Relaxed crystal structures

Na2CrO3 (Fddd), relaxed in r2SCAN:
{"group": "Fddd", "origin": 2, "cell": {"a": 6.308, "b": 8.797, "c": 17.8}, "sites": [["Cr", "16g", 0.125, 0.125, 0.7125], ["Na", "16g", 0.125, 0.125, 0.0487], ["Na", "16g", 0.125, 0.125, 0.8822], ["O", "16e", 0.8184, 0.125, 0.125], ["O", "32h", 0.6503, 0.3553, 0.0291]]}

Li2CrO3 (Fddd), relaxed in r2SCAN:
{"group": "Fddd", "origin": 2, "cell": {"a": 5.705, "b": 8.268, "c": 16.924}, "sites": [["Cr", "16g", 0.125, 0.125, 0.7113], ["Li", "16g", 0.125, 0.125, 0.0468], ["Li", "16g", 0.125, 0.125, 0.8793], ["O", "16e", 0.848, 0.125, 0.125], ["O", "32h", 0.6351, 0.3621, 0.0343]]}

Li7Cr3O10 (Fddd), relaxed in r2SCAN:
{"group": "Fddd", "origin": 2, "cell": {"a": 5.739, "b": 8.107, "c": 28.449}, "sites": [["Li", "8a", 0.125, 0.125, 0.125], ["Li", "16g", 0.125, 0.125, 0.0287], ["Li", "16g", 0.125, 0.125, 0.3249], ["Li", "16g", 0.125, 0.125, 0.4232], ["Cr", "8b", 0.125, 0.125, 0.625], ["Cr", "16g", 0.125, 0.125, 0.523], ["O", "16f", 0.125, 0.4057, 0.125], ["O", "32h", 0.1003, 0.3735, 0.925], ["O", "32h", 0.1136, 0.3645, 0.7302]]}

Li17Cr7O24 (C2), relaxed in r2SCAN:
{"group": "C2", "cell": {"a": 5.721, "b": 17.036, "c": 8.152, "beta": 89.62}, "sites": [["Li", "2a", 0, 0.5863, 0], ["Cr", "2a", 0, 0.4307, 0], ["Li", "2a", 0, 0.0828, 0], ["Li", "2a", 0, 0.9162, 0], ["Li", "2a", 0, 0.2487, 0], ["Li", "2a", 0, 0.7491, 0], ["Cr", "2b", 0, 0.0888, 0.5], ["Cr", "2b", 0, 0.9135, 0.5], ["Li", "2b", 0, 0.4223, 0.5], ["Li", "2b", 0, 0.5779, 0.5], ["Li", "2b", 0, 0.2555, 0.5], ["Li", "2b", 0, 0.7462, 0.5], ["Cr", "4c", 0.2277, 0.6576, 0.2381], ["Cr", "4c", 0.2572, 0.8317, 0.2394], ["Li", "4c", 0.2408, 0.174, 0.244], ["Li", "4c", 0.2542, 0.3317, 0.2479], ["Li", "4c", 0.2433, 0.0012, 0.2508], ["Li", "4c", 0.2627, 0.4924, 0.2525], ["O", "4c", 0.2318, 0.4955, 0.0028], ["O", "4c", 0.2221, 0.0012, 0.5], ["O", "4c", 0.4696, 0.7523, 0.2581], ["O", "4c", 0.0264, 0.7471, 0.2494], ["O", "4c", 0.0113, 0.5916, 0.251], ["O", "4c", 0.9984, 0.4119, 0.2263], ["O", "4c", 0.0116, 0.093, 0.7407], ["O", "4c", 0.9868, 0.9093, 0.739], ["O", "4c", 0.2549, 0.6654, 0.0232], ["O", "4c", 0.2628, 0.66, 0.4854], ["O", "4c", 0.2622, 0.8386, 0.0182], ["O", "4c", 0.24, 0.8422, 0.4834]]}

Li17Cr7O24 (P1), relaxed in r2SCAN:
{"group": "P1", "cell": {"a": 5.725, "b": 9.445, "c": 8.15, "alpha": 64.51, "beta": 89.58, "gamma": 89.21}, "sites": [["Li", "1a", 0.263, 0.985, 0.26], ["Li", "1a", 0.745, 0.9879, 0.7536], ["Li", "1a", 0.75, -0.0004, 0.2385], ["Li", "1a", 0.264, 0.0055, 0.736], ["Li", "1a", -0.0055, 0.1734, 0.9046], ["Li", "1a", 0.5074, 0.1651, 0.9161], ["Li", "1a", 0, 0.1596, 0.4177], ["Li", "1a", 0.7396, 0.3477, 0.0642], ["Li", "1a", 0.255, 0.3485, 0.5835], ["Li", "1a", -0.0035, 0.5064, 0.7451], ["Li", "1a", 0.5004, 0.4974, 0.7422], ["Li", "1a", 0.0031, 0.4943, 0.2455], ["Li", "1a", 0.5007, 0.5041, 0.244], ["Li", "1a", 0.758, 0.6658, 0.9197], ["Li", "1a", 0.2557, 0.6667, 0.4028], ["Li", "1a", 0.0033, 0.8475, 0.5665], ["Li", "1a", 0.5149, 0.835, 0.0712], ["Cr", "1a", 0.4998, 0.1792, 0.4032], ["Cr", "1a", 0.2239, 0.3145, 0.0747], ["Cr", "1a", 0.7556, 0.321, 0.5997], ["Cr", "1a", 0.2651, 0.6622, 0.9139], ["Cr", "1a", 0.7584, 0.6659, 0.397], ["Cr", "1a", 0.0269, 0.8601, 0.0601], ["Cr", "1a", 0.5127, 0.8319, 0.5804], ["O", "1a", 0.2405, 0.9926, 0.0023], ["O", "1a", 0.7772, 0.9879, -0.003], ["O", "1a", 0.7247, 0.0029, 0.493], ["O", "1a", 0.2794, 0.0051, 0.4928], ["O", "1a", 0.0116, 0.1833, 0.1525], ["O", "1a", 0.9849, 0.1942, 0.6448], ["O", "1a", 0.5102, 0.1854, 0.6441], ["O", "1a", 0.4869, 0.1855, 0.1601], ["O", "1a", 0.2541, 0.3329, 0.8509], ["O", "1a", 0.7439, 0.3318, 0.8101], ["O", "1a", 0.262, 0.323, 0.3159], ["O", "1a", 0.7353, 0.3189, 0.3456], ["O", "1a", 0.4748, 0.5052, -0.0036], ["O", "1a", 0.5351, 0.4968, 0.4902], ["O", "1a", 0.0287, 0.4962, -0.0039], ["O", "1a", 0.9737, 0.5035, 0.5006], ["O", "1a", 0.2579, 0.6902, 0.6715], ["O", "1a", 0.7414, 0.6837, 0.6366], ["O", "1a", 0.2367, 0.6807, 0.1368], ["O", "1a", 0.7642, 0.6745, 0.1746], ["O", "1a", 0.5006, 0.8242, 0.8228], ["O", "1a", 0.5161, 0.8195, 0.3469], ["O", "1a", 0.0134, 0.8275, 0.8535], ["O", "1a", 0.9988, 0.8263, 0.3085]]}

Li2CrO3 (Fddd), relaxed in HSE06:
{"group": "Fddd", "origin": 2, "cell": {"a": 5.694, "b": 8.279, "c": 16.864}, "sites": [["Cr", "16g", 0.125, 0.125, 0.7115], ["Li", "16g", 0.125, 0.125, 0.0468], ["Li", "16g", 0.125, 0.125, 0.8793], ["O", "16e", 0.8462, 0.125, 0.125], ["O", "32h", 0.6361, 0.3616, 0.0338]]}

Cs2Cr7O16 (P-42m), relaxed in r2SCAN:
{"group": "P-42m", "cell": {"a": 7.927, "c": 7.821}, "sites": [["Cs", "2f", 0.5, 0, 0.5], ["Cr", "4n", 0.1289, 0.1289, 0.1254], ["Cr", "2e", 0.5, 0, 0], ["Cr", "1c", 0, 0, 0.5], ["O", "4n", 0.8857, 0.8857, 0.8817], ["O", "4n", 0.122, 0.122, 0.3811], ["O", "8o", 0.3793, 0.1178, 0.1243]]}

K2Cr5O12 (F-43m), relaxed in r2SCAN:
{"group": "F-43m", "cell": {"a": 15.704}, "sites": [["K", "24f", 0.2128, 0, 0], ["Cr", "4a", 0, 0, 0], ["Cr", "24g", 0.5001, 0.25, 0.25], ["Cr", "16e", 0.3141, 0.3141, 0.3141], ["Cr", "16e", 0.814, 0.814, 0.814], ["O", "16e", 0.0603, 0.0603, 0.0603], ["O", "16e", 0.192, 0.192, 0.192], ["O", "16e", 0.6919, 0.6919, 0.6919], ["O", "48h", 0.311, 0.311, 0.4402], ["O", "48h", 0.8117, 0.8117, 0.9404]]}
